Relaxed structures: Fm-3m Pt(110) on P212121 Ag2GeO3(001)

3 cells of Pt(110) on 1 of Ag2GeO3(001), with [1-1-2] along [100]; the film is strained by +1.7% and −3.5% in the plane and +1.9% along its normal. The learned potential PET-MAD placed the film on the substrate, for up to three pairs of terminations. DFT then relaxed up to 6 Å on each side of the interface, with the rest of the substrate held and the rest of the film rigid, and the same atoms of each slab alone.

The interface (20 Ag, 10 Ge, 30 O and 27 Pt atoms), relaxed in r2SCAN+rVV10:
87
Lattice="4.6517 0 0 0 6.9306 0 0 0 51.2" pbc="T T F"
O 1.116 6.432 6.638
Ag 2.29 1.195 7.272
Ag 4.606 2.594 8.033
O 3.809 4.724 8.134
Ge 0.316 6.095 8.091
O 4.15 0.563 8.749
O 2.001 2.812 9.035
Ge 2.62 4.372 9.435
O 1.409 5.654 9.472
Ag 2.786 0.801 10.32
O 3.319 4.382 11.055
Ag 0.125 2.71 11.265
Ag 4.636 6.12 11.706
O 1.399 0.975 11.918
Ag 1.905 4.347 12.819
Ge 2.22 0.901 13.463
O 3.365 2.278 13.497
O 3.014 6.319 13.722
O 0.688 4.077 14.548
O 1.039 1.187 14.773
Ge 4.545 2.564 14.807
Ag 4.231 6.049 15.452
O 3.725 2.49 16.353
Ag 2.239 4.202 16.503
Ag 2.413 0.737 17.012
O 0.927 5.955 17.162
Ag 0.421 2.583 18.063
O 3.612 4.653 18.741
Ge 0.106 6.029 18.708
O 3.964 0.612 18.967
O 1.638 2.853 19.792
O 1.286 5.743 20.018
Ge 2.432 4.367 20.051
Ag 2.747 0.882 20.696
O 3.252 4.44 21.597
Ag 0.087 2.728 21.747
Ag 4.565 6.194 22.256
O 1.399 0.975 22.407
Ag 1.905 4.347 23.308
Ge 2.22 0.901 23.952
O 3.365 2.278 23.986
O 3.014 6.319 24.211
O 0.688 4.077 25.037
O 1.039 1.187 25.262
Ge 4.545 2.564 25.296
Ag 4.231 6.049 25.94
O 3.704 2.476 26.822
Ag 2.194 4.258 26.902
Ag 2.51 0.73 27.604
O 0.929 6.097 27.671
Ag 0.421 2.478 28.489
O 3.639 4.628 28.921
Ge 0.138 5.991 29.231
O 3.971 0.48 29.774
O 1.802 2.639 30.1
Ge 2.535 4.187 30.263
O 1.411 5.548 30.411
O 3.775 4.317 31.498
Ag 2.679 0.22 31.71
Ag 0.049 2.124 31.692
Pt 0.49 0.001 33.408
Pt 2.144 2.325 33.448
Pt 3.566 4.648 33.457
Pt 2.832 0.032 34.74
Pt 4.447 2.31 34.748
Pt 1.268 4.641 34.702
Pt 3.619 4.648 36.126
Pt 0.522 0.029 36.204
Pt 2.095 2.333 36.213
Pt 2.855 0.018 37.583
Pt 4.407 2.351 37.584
Pt 1.299 4.652 37.563
Pt 0.526 0.032 39.005
Pt 2.077 2.342 39.005
Pt 3.627 4.653 39.005
Pt 2.852 0.033 40.396
Pt 4.402 2.343 40.396
Pt 1.301 4.654 40.396
Pt 0.527 0.034 41.817
Pt 2.077 2.344 41.817
Pt 3.628 4.654 41.817
Pt 2.856 0.03 43.306
Pt 4.406 2.341 43.306
Pt 1.305 4.651 43.306
Pt 0.531 0.032 44.545
Pt 2.082 2.342 44.545
Pt 3.632 4.652 44.545

The slab of P212121 Ag2GeO3(001) alone (20 Ag, 10 Ge and 30 O atoms), relaxed in r2SCAN+rVV10:
60
Lattice="4.6517 0 0 0 6.9306 0 0 0 40.32" pbc="T T F"
O 1.116 6.432 7.423
Ag 2.29 1.195 8.057
Ag 4.606 2.594 8.818
O 3.809 4.724 8.919
Ge 0.316 6.095 8.876
O 4.15 0.563 9.534
O 2.001 2.812 9.819
Ge 2.62 4.372 10.22
O 1.409 5.654 10.257
Ag 2.786 0.801 11.105
O 3.319 4.382 11.84
Ag 0.125 2.71 12.05
Ag 4.636 6.12 12.49
O 1.399 0.975 12.702
Ag 1.905 4.347 13.603
Ge 2.22 0.901 14.248
O 3.365 2.278 14.282
O 3.014 6.319 14.507
O 0.688 4.077 15.333
O 1.039 1.187 15.558
Ge 4.545 2.564 15.592
Ag 4.231 6.049 16.236
O 3.725 2.49 17.137
Ag 2.239 4.202 17.287
Ag 2.413 0.737 17.797
O 0.927 5.955 17.947
Ag 0.421 2.583 18.848
O 3.612 4.653 19.526
Ge 0.106 6.029 19.492
O 3.964 0.612 19.752
O 1.638 2.853 20.577
Ge 2.432 4.367 20.836
O 1.286 5.743 20.802
Ag 2.747 0.882 21.481
O 3.252 4.44 22.382
Ag 0.087 2.728 22.532
Ag 4.565 6.194 23.041
O 1.399 0.975 23.191
Ag 1.905 4.347 24.092
Ge 2.22 0.901 24.737
O 3.365 2.278 24.77
O 3.014 6.319 24.996
O 0.688 4.077 25.821
O 1.039 1.187 26.047
Ge 4.545 2.564 26.08
Ag 4.231 6.049 26.725
O 3.646 2.473 27.576
Ag 2.264 4.274 27.811
Ag 2.431 0.727 28.307
O 0.952 6.003 28.492
Ag 0.382 2.634 29.191
O 3.642 4.737 30.024
Ge 0.214 6.006 30.091
O 4.242 0.641 30.478
O 1.744 2.874 30.77
Ge 2.561 4.28 31.407
O 1.391 5.642 31.395
Ag 2.209 0.842 31.552
Ag 4.527 2.254 32.252
O 3.381 3.986 32.861

The strained slab of Fm-3m Pt(110) alone (27 Pt atoms), relaxed in r2SCAN+rVV10:
27
Lattice="4.6517 0 0 0 6.9306 0 0 0 25.6" pbc="T T F"
Pt 0.529 0.035 7.276
Pt 2.079 2.345 7.276
Pt 3.63 4.655 7.276
Pt 2.854 0.034 8.498
Pt 4.405 2.344 8.498
Pt 1.304 4.654 8.498
Pt 0.528 0.033 10.005
Pt 2.078 2.343 10.005
Pt 3.629 4.653 10.005
Pt 2.853 0.033 11.384
Pt 4.403 2.343 11.384
Pt 1.302 4.653 11.384
Pt 0.527 0.034 12.807
Pt 2.077 2.344 12.807
Pt 3.628 4.654 12.807
Pt 2.852 0.034 14.197
Pt 4.403 2.345 14.197
Pt 1.302 4.655 14.197
Pt 0.527 0.035 15.618
Pt 2.078 2.345 15.618
Pt 3.628 4.655 15.618
Pt 2.856 0.032 17.108
Pt 4.407 2.342 17.108
Pt 1.306 4.652 17.108
Pt 0.531 0.033 18.346
Pt 2.082 2.343 18.346
Pt 3.632 4.653 18.346
